Relaxed point defects in Si2AgP3 (Cmc21)

Each is one defect in a periodic cell, named by the atoms that it adds and removes. Nearby atoms may have rearranged, and its site needn't be the most stable one. Unless it was free, the lattice is the bulk crystal's, which may come from another functional.

One interstitial H atom (Ag12HP36Si24, charge +1), loosely relaxed in r2SCAN+rVV10:
73
Lattice="-11.2947 0 0 -5.6474 9.8607 0 0 0 -12.4614" pbc="T T T"
Ag -5.629 1.149 -12.418
Ag -11.282 4.362 -12.437
Ag -5.629 7.718 -12.415
P -9.247 1.01 -10.223
P -2.15 0.984 -10.246
P -7.697 4.3 -10.208
P -3.649 4.309 -10.202
P -13.352 7.619 -10.218
P -9.29 7.629 -10.213
P -5.678 1.248 -9.98
P -11.305 4.771 -10.048
P -5.662 7.819 -9.979
Si -3.827 2.22 -9.361
Si -15.09 8.788 -9.373
Si -7.544 8.79 -9.359
Si -7.539 2.228 -9.345
Ag -5.706 5.421 -9.314
Si -13.283 5.573 -9.329
Si -9.34 5.573 -9.337
Ag -11.353 8.708 -9.313
Ag -11.372 1.563 -9.177
H -11.301 3.593 -9.226
P -7.685 2.245 -7.066
P -3.633 2.254 -7.078
P -13.34 5.531 -7.059
P -9.268 5.541 -7.064
P -14.919 8.827 -7.083
P -7.687 8.812 -7.073
P -5.664 5.324 -6.873
P -11.31 8.605 -6.874
P -11.314 2.034 -6.83
Si -13.174 7.643 -6.251
Si -9.425 1.044 -6.238
Ag -5.625 1.127 -6.19
Si -1.9 1.053 -6.248
Si -7.517 4.345 -6.247
Si -3.803 4.334 -6.243
Ag -11.274 4.426 -6.2
Si -9.441 7.632 -6.242
Ag -5.622 7.711 -6.196
P -9.293 1.03 -3.956
P -2.063 1.019 -3.965
P -7.703 4.308 -3.964
P -3.65 4.318 -3.958
P -13.35 7.594 -3.966
P -9.297 7.604 -3.957
P -5.67 1.233 -3.752
P -11.316 4.522 -3.758
P -5.667 7.809 -3.759
Si -3.812 2.214 -3.153
Si -9.454 5.498 -3.152
Si -15.102 8.784 -3.156
Ag -11.357 2.128 -3.084
Si -7.538 2.221 -3.139
Ag -5.707 5.419 -3.075
Si -13.188 5.506 -3.141
Ag -11.356 8.699 -3.074
Si -7.539 8.791 -3.146
P -7.684 2.248 -0.854
P -3.638 2.259 -0.866
P -13.33 5.528 -0.85
P -9.289 5.535 -0.856
P -14.931 8.822 -0.868
P -7.682 8.812 -0.862
P -11.316 2.017 -0.639
P -5.668 5.334 -0.634
P -11.313 8.622 -0.632
Si -1.901 1.056 -0.058
Si -13.181 7.638 -0.055
Si -9.438 7.628 -0.052
Si -9.431 1.046 -0.047
Si -3.796 4.343 -0.038
Si -7.532 4.352 -0.045

One interstitial H atom (Ag12HP36Si24, charge -1), loosely relaxed in r2SCAN+rVV10:
73
Lattice="-11.2947 0 0 -5.6474 9.8607 0 0 0 -12.4614" pbc="T T T"
Ag -11.254 4.398 -12.442
Ag -5.585 7.688 -12.404
P -9.279 1.015 -10.215
P -2.069 1.014 -10.214
P -7.695 4.302 -10.221
P -3.639 4.321 -10.22
P -13.34 7.578 -10.217
P -9.265 7.609 -10.183
P -5.681 1.227 -10.043
P -11.292 4.534 -9.998
P -5.665 7.833 -9.966
Ag -11.353 2.12 -9.367
Si -7.533 2.215 -9.393
Si -3.832 2.213 -9.43
Si -13.171 5.496 -9.374
Si -9.432 5.51 -9.385
Si -15.08 8.778 -9.381
Ag -5.701 5.419 -9.316
Ag -11.348 8.697 -9.317
Si -7.529 8.819 -9.293
P -3.681 2.297 -7.18
P -7.641 2.264 -7.11
P -13.305 5.511 -7.089
P -9.224 5.602 -7.109
P -14.872 8.822 -7.095
P -7.657 9.041 -7.039
P -11.188 2.073 -6.937
P -5.663 5.415 -6.863
P -11.264 8.614 -6.872
Si -9.382 1.054 -6.285
Si -7.503 4.375 -6.299
Si -3.815 4.355 -6.3
Si -13.127 7.618 -6.287
Si -9.326 7.703 -6.294
Ag -5.607 1.144 -6.201
Ag -11.179 4.464 -6.204
Ag -5.647 7.819 -6.194
Si -1.856 1.502 -6.094
H -1.929 2.838 -5.368
P -9.257 1.001 -3.991
P -7.696 4.285 -4.002
P -3.659 4.295 -3.99
P -13.323 7.56 -3.995
P -9.258 7.58 -3.986
P -2.024 0.939 -3.909
P -5.625 1.227 -3.757
P -11.301 4.483 -3.762
P -5.641 7.777 -3.745
Si -7.511 2.202 -3.166
Si -13.185 5.469 -3.171
Si -9.442 5.478 -3.175
Si -15.069 8.756 -3.171
Ag -11.314 2.085 -3.074
Si -3.746 2.19 -3.146
Ag -5.701 5.379 -3.094
Ag -11.325 8.677 -3.106
Si -7.523 8.73 -3.096
P -7.671 2.228 -0.877
P -3.61 2.237 -0.855
P -13.318 5.504 -0.873
P -9.254 5.525 -0.873
P -14.896 8.802 -0.877
P -7.666 8.775 -0.821
P -5.652 5.306 -0.655
P -11.283 8.563 -0.659
P -11.291 1.999 -0.635
Si -7.515 4.328 -0.051
Si -9.411 1.023 -0.041
Si -1.87 1.032 -0.031
Ag -5.617 1.093 -0.016
Si -3.777 4.326 -0.042
Si -13.156 7.608 -0.049
Si -9.413 7.596 -0.005

One interstitial H atom (Ag12HP36Si24, atomic moments summing to 0.6 μB), loosely relaxed in r2SCAN+rVV10:
73
Lattice="-11.2947 0 0 -5.6474 9.8607 0 0 0 -12.4614" pbc="T T T"
Ag -11.253 4.412 -12.449
Ag -5.594 7.686 -12.408
P -9.278 1.024 -10.191
P -2.064 1.021 -10.209
P -7.69 4.307 -10.216
P -3.641 4.328 -10.22
P -13.346 7.589 -10.22
P -9.273 7.61 -10.182
P -5.673 1.222 -10.035
P -11.299 4.56 -10.009
P -5.672 7.831 -9.967
Ag -11.348 2.17 -9.389
Si -7.521 2.223 -9.386
Si -3.825 2.22 -9.436
Si -13.182 5.51 -9.378
Si -9.428 5.509 -9.384
Si -15.087 8.777 -9.383
Ag -5.698 5.427 -9.317
Ag -11.352 8.695 -9.32
Si -7.54 8.816 -9.312
P -3.689 2.28 -7.172
P -7.628 2.256 -7.1
P -13.333 5.518 -7.096
P -9.258 5.554 -7.096
P -14.888 8.818 -7.094
P -11.202 2.024 -6.954
P -7.682 8.971 -7.041
P -5.676 5.398 -6.867
P -11.277 8.596 -6.88
Si -9.35 1.04 -6.265
Si -3.825 4.347 -6.3
Si -7.511 4.361 -6.281
Si -13.143 7.621 -6.276
Si -9.367 7.663 -6.272
Ag -5.609 1.118 -6.189
Ag -11.254 4.42 -6.194
Ag -5.65 7.8 -6.197
Si -1.87 1.371 -6.145
H -1.796 2.837 -5.55
P -9.254 1.016 -3.976
P -7.686 4.294 -3.988
P -3.626 4.287 -3.998
P -13.323 7.575 -3.987
P -9.26 7.588 -3.972
P -2.019 0.965 -3.914
P -5.625 1.231 -3.752
P -5.637 7.787 -3.751
P -11.287 4.504 -3.749
Si -7.503 2.213 -3.151
Si -13.173 5.487 -3.162
Si -9.425 5.49 -3.155
Si -15.071 8.767 -3.16
Ag -11.31 2.104 -3.076
Si -3.751 2.195 -3.141
Ag -5.678 5.387 -3.096
Ag -11.327 8.688 -3.098
Si -7.515 8.747 -3.104
P -7.666 2.23 -0.862
P -3.607 2.245 -0.85
P -13.315 5.515 -0.87
P -9.25 5.533 -0.862
P -14.903 8.818 -0.865
P -7.661 8.788 -0.825
P -5.648 5.309 -0.655
P -11.284 8.573 -0.654
P -11.289 2.016 -0.632
Si -9.415 1.039 -0.029
Si -1.865 1.041 -0.032
Ag -5.613 1.097 -0.011
Si -7.51 4.334 -0.046
Si -3.773 4.335 -0.041
Si -13.16 7.619 -0.049
Si -9.412 7.607 -0.008
